Relaxed structures: Pm-3m ScRh3(100) on P63/mmc CuScO2(11-20)

4 cells of ScRh3(100) on 1 of CuScO2(11-20), with [011] along [1-100]; the film is strained by +3.4% and +1.1% in the plane and −2.5% along its normal. The learned potential PET-MAD placed the film on the substrate, for up to three pairs of terminations. DFT then relaxed up to 6 Å on each side of the interface, with the rest of the substrate held and the rest of the film rigid, and the same atoms of each slab alone.

The interface (24 Cu, 48 O, 36 Rh and 36 Sc atoms), relaxed in r2SCAN+rVV10:
144
Lattice="5.5636 0 0 0 11.3781 0 0 0 43.2" pbc="T T F"
O 1.075 1.029 7.164
O 1.072 4.646 7.173
O 4.488 6.72 7.167
O 4.487 10.335 7.173
Cu 1.067 2.837 7.304
Sc 2.779 5.684 7.283
Cu 4.499 8.527 7.307
Sc 2.78 11.372 7.283
Sc 5.561 5.685 8.597
Sc 5.562 11.375 8.595
O 3.709 1.027 8.712
O 3.707 4.657 8.718
O 1.852 6.717 8.714
O 1.853 10.347 8.718
Cu 3.661 2.841 8.766
Cu 1.897 8.531 8.767
O 0.929 1.013 10.302
Cu 0.94 2.843 10.283
O 0.928 4.675 10.305
O 4.634 6.702 10.303
Cu 4.628 8.533 10.282
O 4.635 10.365 10.303
Sc 2.781 0.001 10.353
Sc 2.781 5.688 10.353
Sc 0 0 11.897
O 3.709 1.02 11.897
Cu 3.709 2.845 11.897
O 3.709 4.669 11.897
Sc 0 5.689 11.897
O 1.855 6.709 11.897
Cu 1.855 8.534 11.897
O 1.855 10.358 11.897
Sc 2.782 0 13.503
O 0.927 1.02 13.503
Cu 0.927 2.845 13.503
O 0.927 4.669 13.503
Sc 2.782 5.689 13.503
O 4.636 6.709 13.503
Cu 4.636 8.534 13.503
O 4.636 10.358 13.503
Sc 0 0 15.109
O 3.709 1.02 15.109
Cu 3.709 2.845 15.109
O 3.709 4.669 15.109
Sc 0 5.689 15.109
O 1.855 6.709 15.109
Cu 1.855 8.534 15.109
O 1.855 10.358 15.109
Sc 2.782 0 16.715
O 0.927 1.02 16.715
Cu 0.927 2.845 16.715
O 0.927 4.669 16.715
Sc 2.782 5.689 16.715
O 4.636 6.709 16.715
Cu 4.636 8.534 16.715
O 4.636 10.358 16.715
Sc 0 0 18.322
O 3.709 1.02 18.322
Cu 3.709 2.845 18.322
O 3.709 4.669 18.322
Sc 0 5.689 18.322
O 1.855 6.709 18.322
Cu 1.855 8.534 18.322
O 1.855 10.358 18.322
O 0.982 1.007 19.92
Cu 0.941 2.828 19.905
O 0.881 4.649 19.908
Sc 2.734 5.661 19.93
O 4.584 6.696 19.919
Cu 4.624 8.517 19.906
O 4.685 10.338 19.909
Sc 2.832 11.349 19.93
O 3.827 1.022 21.51
O 3.6 4.663 21.543
Sc 5.46 5.653 21.497
O 1.742 6.711 21.509
O 1.969 10.352 21.544
Sc 0.109 11.341 21.498
Cu 3.679 2.839 21.581
Cu 1.893 8.528 21.581
O 0.881 4.526 22.993
O 4.687 10.215 22.993
Cu 1.009 2.704 23.122
Cu 4.551 8.393 23.119
Sc 2.971 0.097 23.176
O 1.043 0.881 23.167
Sc 2.601 5.779 23.173
O 4.526 6.571 23.164
Cu 3.695 2.696 24.468
Cu 1.898 8.384 24.466
O 3.385 4.505 24.565
Sc 5.36 5.184 24.58
O 2.194 10.195 24.565
Sc 0.216 10.864 24.579
O 4.202 0.96 24.812
O 1.376 6.653 24.804
Sc 5.346 1.715 26.632
Sc 2.792 4.515 26.565
Sc 0.259 7.403 26.632
Sc 2.801 10.208 26.562
Rh 2.62 1.665 26.656
Rh 2.986 7.359 26.656
Rh 0.041 4.514 27.005
Rh 5.553 10.202 27.004
Rh 1.392 0.291 28.578
Rh 4.103 0.289 28.558
Rh 1.417 2.998 28.571
Rh 4.109 3.059 28.562
Rh 1.498 5.978 28.557
Rh 4.208 5.982 28.58
Rh 4.184 8.688 28.574
Rh 1.492 8.75 28.561
Rh 0.019 4.511 30.444
Rh 0.018 10.199 30.445
Rh 2.779 1.667 30.536
Sc 5.551 1.668 30.487
Sc 2.794 4.514 30.483
Sc 0.052 7.357 30.487
Rh 2.824 7.356 30.536
Sc 2.806 10.203 30.484
Rh 1.41 0.243 32.368
Rh 4.192 0.243 32.367
Rh 1.41 3.088 32.367
Rh 4.191 3.088 32.368
Rh 1.41 5.932 32.368
Rh 4.192 5.932 32.367
Rh 1.41 8.777 32.367
Rh 4.191 8.777 32.368
Sc 0.021 1.668 34.252
Rh 2.801 1.664 34.277
Rh 0.02 4.508 34.277
Sc 2.803 4.513 34.252
Sc 0.021 7.357 34.252
Rh 2.801 7.353 34.277
Rh 0.02 10.197 34.277
Sc 2.803 10.202 34.252
Rh 1.41 0.239 36.039
Rh 4.196 0.24 36.039
Rh 1.415 3.084 36.039
Rh 4.192 3.084 36.039
Rh 1.41 5.928 36.039
Rh 4.196 5.929 36.039
Rh 1.415 8.773 36.039
Rh 4.192 8.773 36.039

The strained slab of Pm-3m ScRh3(100) alone (36 Rh and 12 Sc atoms), relaxed in r2SCAN+rVV10:
48
Lattice="5.5636 0 0 0 11.3781 0 0 0 22.4" pbc="T T F"
Sc 0.028 1.663 6.497
Sc 2.811 4.508 6.497
Sc 0.028 7.352 6.497
Sc 2.811 10.197 6.497
Rh 2.811 1.662 6.631
Rh 0.029 4.507 6.631
Rh 2.811 7.351 6.631
Rh 0.029 10.196 6.631
Rh 1.419 0.24 8.388
Rh 4.201 0.24 8.389
Rh 1.42 3.085 8.388
Rh 4.201 3.085 8.388
Rh 1.419 5.929 8.388
Rh 4.201 5.929 8.389
Rh 1.42 8.774 8.388
Rh 4.201 8.774 8.388
Sc 0.028 1.663 10.292
Rh 2.81 1.663 10.323
Rh 0.028 4.507 10.323
Sc 2.809 4.507 10.292
Sc 0.028 7.352 10.292
Rh 2.81 7.351 10.323
Rh 0.028 10.196 10.323
Sc 2.81 10.196 10.292
Rh 1.418 0.241 12.183
Rh 4.2 0.241 12.182
Rh 1.419 3.085 12.182
Rh 4.2 3.085 12.183
Rh 1.418 5.93 12.183
Rh 4.2 5.93 12.182
Rh 1.419 8.774 12.182
Rh 4.2 8.774 12.183
Sc 0.029 1.666 14.067
Rh 2.81 1.661 14.092
Rh 0.028 4.506 14.092
Sc 2.811 4.51 14.067
Sc 0.029 7.355 14.067
Rh 2.81 7.35 14.092
Rh 0.028 10.195 14.092
Sc 2.811 10.199 14.067
Rh 1.419 0.237 15.854
Rh 4.205 0.237 15.854
Rh 1.423 3.082 15.854
Rh 4.201 3.081 15.854
Rh 1.419 5.926 15.854
Rh 4.205 5.926 15.854
Rh 1.423 8.771 15.854
Rh 4.201 8.77 15.854

The interface (24 Cu, 48 O, 36 Rh and 36 Sc atoms), relaxed in r2SCAN+rVV10:
144
Lattice="5.5636 0 0 0 11.3781 0 0 0 43.2" pbc="T T F"
O 1.075 1.029 7.195
O 1.072 4.646 7.205
O 4.488 6.72 7.199
O 4.487 10.335 7.205
Cu 1.067 2.837 7.335
Sc 2.779 5.684 7.315
Cu 4.499 8.527 7.338
Sc 2.78 11.372 7.315
Sc 5.561 5.685 8.629
Sc 5.562 11.375 8.627
O 3.709 1.027 8.744
O 3.707 4.657 8.749
O 1.852 6.717 8.745
O 1.853 10.347 8.749
Cu 3.661 2.841 8.797
Cu 1.897 8.531 8.798
O 0.929 1.013 10.333
Cu 0.94 2.843 10.314
O 0.928 4.675 10.336
O 4.634 6.702 10.334
Cu 4.628 8.533 10.314
O 4.635 10.365 10.334
Sc 2.781 0.001 10.385
Sc 2.781 5.688 10.385
Sc 0 0 11.929
O 3.709 1.02 11.929
Cu 3.709 2.845 11.929
O 3.709 4.669 11.929
Sc 0 5.689 11.929
O 1.855 6.709 11.929
Cu 1.855 8.534 11.929
O 1.855 10.358 11.929
Sc 2.782 0 13.535
O 0.927 1.02 13.535
Cu 0.927 2.845 13.535
O 0.927 4.669 13.535
Sc 2.782 5.689 13.535
O 4.636 6.709 13.535
Cu 4.636 8.534 13.535
O 4.636 10.358 13.535
Sc 0 0 15.141
O 3.709 1.02 15.141
Cu 3.709 2.845 15.141
O 3.709 4.669 15.141
Sc 0 5.689 15.141
O 1.855 6.709 15.141
Cu 1.855 8.534 15.141
O 1.855 10.358 15.141
Sc 2.782 0 16.747
O 0.927 1.02 16.747
Cu 0.927 2.845 16.747
O 0.927 4.669 16.747
Sc 2.782 5.689 16.747
O 4.636 6.709 16.747
Cu 4.636 8.534 16.747
O 4.636 10.358 16.747
Sc 0 0 18.353
O 3.709 1.02 18.353
Cu 3.709 2.845 18.353
O 3.709 4.669 18.353
Sc 0 5.689 18.353
O 1.855 6.709 18.353
Cu 1.855 8.534 18.353
O 1.855 10.358 18.353
O 0.928 1.023 19.95
Cu 0.929 2.844 19.933
O 0.928 4.665 19.949
O 4.636 6.712 19.95
Cu 4.637 8.533 19.933
O 4.636 10.354 19.949
Sc 2.782 0 19.952
Sc 2.782 5.689 19.952
Sc 0.001 -0.001 21.537
O 3.714 1.019 21.543
O 3.714 4.668 21.543
Sc 0.001 5.688 21.538
O 1.85 6.709 21.543
O 1.851 10.357 21.542
Cu 3.704 2.844 21.602
Cu 1.857 8.533 21.601
O 0.925 1.026 23.145
O 0.925 4.661 23.145
O 4.641 6.714 23.146
O 4.642 10.35 23.146
Cu 0.94 2.843 23.21
Sc 2.783 5.688 23.168
Cu 4.631 8.532 23.211
Sc 2.783 11.376 23.168
Cu 3.735 2.843 24.408
Cu 1.822 8.532 24.406
O 3.774 1.05 24.626
O 3.773 4.636 24.626
O 1.791 6.739 24.626
O 1.791 10.325 24.626
Sc 0.002 0 24.698
Sc 0.001 5.686 24.698
Rh 4.112 1.43 26.676
Rh 1.381 1.498 26.708
Rh 1.381 4.188 26.708
Rh 4.112 4.256 26.675
Rh 1.461 7.118 26.676
Rh 4.192 7.186 26.709
Rh 1.461 9.947 26.675
Rh 4.192 9.878 26.709
Rh 5.495 2.843 28.476
Sc 0.005 5.687 28.459
Rh 2.787 5.688 28.499
Rh 0.079 8.532 28.476
Sc 0.004 11.377 28.459
Rh 2.786 11.377 28.499
Sc 2.743 2.843 28.592
Sc 2.83 8.532 28.592
Rh 1.375 1.404 30.403
Rh 4.176 1.411 30.389
Rh 1.374 4.282 30.403
Rh 4.177 4.275 30.389
Rh 1.397 7.1 30.389
Rh 4.199 7.093 30.403
Rh 1.396 9.964 30.389
Rh 4.199 9.97 30.403
Sc 0.004 0 32.274
Rh 0.005 2.842 32.295
Sc 2.785 2.844 32.274
Sc 0.004 5.689 32.274
Rh 2.787 5.687 32.295
Rh 0.005 8.531 32.295
Sc 2.785 8.533 32.274
Rh 2.787 11.376 32.295
Rh 1.398 1.421 34.179
Rh 4.178 1.42 34.178
Rh 1.396 4.264 34.178
Rh 4.179 4.265 34.179
Rh 1.398 7.11 34.179
Rh 4.178 7.109 34.178
Rh 1.396 9.954 34.178
Rh 4.179 9.954 34.179
Sc 0.009 0 36.027
Rh 0.01 2.842 35.984
Sc 2.79 2.845 36.027
Sc 0.009 5.689 36.027
Rh 2.792 5.686 35.984
Rh 0.01 8.531 35.984
Sc 2.79 8.534 36.027
Rh 2.792 11.375 35.984

The strained slab of Pm-3m ScRh3(100) alone (36 Rh and 12 Sc atoms), relaxed in r2SCAN+rVV10:
48
Lattice="5.5636 0 0 0 11.3781 0 0 0 22.4" pbc="T T F"
Rh 1.396 1.42 6.547
Rh 4.178 1.421 6.547
Rh 1.396 4.265 6.547
Rh 4.178 4.265 6.547
Rh 1.396 7.109 6.547
Rh 4.178 7.11 6.547
Rh 1.396 9.954 6.547
Rh 4.178 9.954 6.547
Sc 0.005 -0.001 8.33
Rh 0.005 2.843 8.343
Sc 2.787 2.844 8.33
Sc 0.005 5.688 8.33
Rh 2.787 5.688 8.343
Rh 0.005 8.532 8.343
Sc 2.787 8.533 8.33
Rh 2.787 11.377 8.343
Rh 1.396 1.421 10.232
Rh 4.177 1.422 10.232
Rh 1.395 4.266 10.232
Rh 4.178 4.266 10.232
Rh 1.396 7.11 10.232
Rh 4.177 7.111 10.232
Rh 1.395 9.955 10.232
Rh 4.178 9.955 10.232
Sc 0.003 0.001 12.102
Rh 0.004 2.843 12.122
Sc 2.785 2.845 12.102
Sc 0.003 5.69 12.102
Rh 2.786 5.688 12.122
Rh 0.004 8.532 12.122
Sc 2.785 8.534 12.102
Rh 2.786 11.377 12.122
Rh 1.397 1.422 14.007
Rh 4.178 1.421 14.005
Rh 1.396 4.266 14.005
Rh 4.179 4.266 14.007
Rh 1.397 7.111 14.007
Rh 4.178 7.11 14.005
Rh 1.396 9.954 14.005
Rh 4.179 9.955 14.007
Rh 0.009 2.843 15.812
Rh 2.791 5.687 15.812
Rh 0.009 8.532 15.812
Rh 2.791 11.376 15.812
Sc 0.008 0.001 15.855
Sc 2.79 2.846 15.855
Sc 0.008 5.69 15.855
Sc 2.79 8.535 15.855
